Relaxed structures: P41212 Ti5Si4(001) on Fm-3m KH(110)

3 cells of Ti5Si4(001) on 6 of KH(110), with [100] along [1-1-2]; the film is strained by +3.1% and −2.8% in the plane and +0.0% along its normal. The learned potential PET-MAD placed the film on the substrate, for up to three pairs of terminations. DFT then relaxed up to 6 Å on each side of the interface, with the rest of the substrate held and the rest of the film rigid, and the same atoms of each slab alone.

The strained slab of P41212 Ti5Si4(001) alone (48 Si and 60 Ti atoms), relaxed in r2SCAN+rVV10:
108
Lattice="3.9764 5.6235 0 -15.9056 11.247 0 0 0 25.6" pbc="T T F"
Si 1.391 2.22 7.019
Si -3.911 5.969 7.019
Si -9.213 9.718 7.019
Ti -3.498 3.404 7.176
Ti -8.8 7.153 7.176
Ti -14.102 10.902 7.176
Si 0.814 6.49 7.471
Si -4.488 10.239 7.471
Si -9.79 13.988 7.471
Ti -1.595 6.157 7.912
Ti -6.897 9.906 7.912
Ti -12.198 13.655 7.912
Ti -0.828 1.532 7.972
Ti -6.13 5.281 7.972
Ti -11.431 9.03 7.972
Si -1.499 8.611 8.638
Si -6.801 12.36 8.638
Si -12.103 16.109 8.638
Si -1.577 3.804 8.729
Si -6.879 7.553 8.729
Si -12.181 11.302 8.729
Ti 1.066 4.3 8.963
Ti -4.236 8.049 8.964
Ti -9.538 11.798 8.964
Ti -3.774 4.995 9.501
Ti -9.076 8.744 9.501
Ti -14.378 12.493 9.501
Ti 0.672 7.671 9.979
Ti -4.63 11.42 9.979
Ti -9.932 15.169 9.979
Si -2.17 7.015 10.258
Si -7.472 10.764 10.258
Si -12.774 14.513 10.258
Si -0.573 2.51 10.42
Si -5.874 6.259 10.42
Si -11.176 10.008 10.42
Ti 3.326 5.733 10.999
Ti -1.976 9.482 10.999
Ti -7.278 13.231 10.999
Ti -1.35 4.809 11.078
Ti -6.652 8.558 11.078
Ti -11.954 12.307 11.078
Si 0.903 5.653 11.566
Si -4.399 9.402 11.566
Si -9.7 13.151 11.566
Si -3.593 3.858 11.79
Si -8.895 7.607 11.79
Si -14.197 11.356 11.79
Ti 1.306 2.91 12.139
Ti -3.996 6.659 12.139
Ti -9.298 10.408 12.139
Ti -0.976 7.255 12.541
Ti -6.277 11.004 12.541
Ti -11.579 14.753 12.541
Ti -1.924 2.191 12.936
Ti -7.225 5.94 12.936
Ti -12.527 9.689 12.936
Si 2.463 5.07 13.31
Si -2.839 8.819 13.31
Si -8.141 12.568 13.31
Si -2.333 4.999 13.5
Si -7.635 8.748 13.5
Si -12.937 12.497 13.5
Ti 0.052 5.115 14
Ti -5.249 8.864 14
Ti -10.551 12.613 14
Ti -4.622 4.114 14.082
Ti -9.924 7.864 14.082
Ti -15.226 11.613 14.082
Si -0.021 2.654 14.627
Si -5.323 6.402 14.627
Si -10.625 10.152 14.627
Si 0.224 7.478 14.812
Si -5.078 11.227 14.812
Si -10.38 14.976 14.812
Ti -2.538 6.988 15.159
Ti -7.84 10.737 15.159
Ti -13.142 14.486 15.159
Ti 2.313 6.252 15.591
Ti -2.989 10.001 15.591
Ti -8.291 13.75 15.591
Ti -2.094 3.684 16.051
Ti -7.396 7.433 16.051
Ti -12.698 11.182 16.051
Si 0.586 4.253 16.307
Si -4.716 8.002 16.307
Si -10.018 11.751 16.307
Si -0.875 8.768 16.457
Si -6.177 12.517 16.457
Si -11.478 16.266 16.457
Ti 0.591 1.823 17.033
Ti -4.711 5.572 17.033
Ti -10.012 9.321 17.033
Ti -0.021 6.495 17.189
Ti -5.322 10.243 17.189
Ti -10.624 13.992 17.189
Si -2.333 5.772 17.709
Si -7.634 9.521 17.709
Si -12.936 13.27 17.709
Ti 2.424 4.594 17.92
Ti -2.878 8.343 17.92
Ti -8.18 12.092 17.92
Si -1.726 1.694 18.019
Si -7.028 5.443 18.019
Si -12.33 9.192 18.019
Ti -0.619 3.981 18.484
Ti -5.92 7.73 18.484
Ti -11.222 11.479 18.484
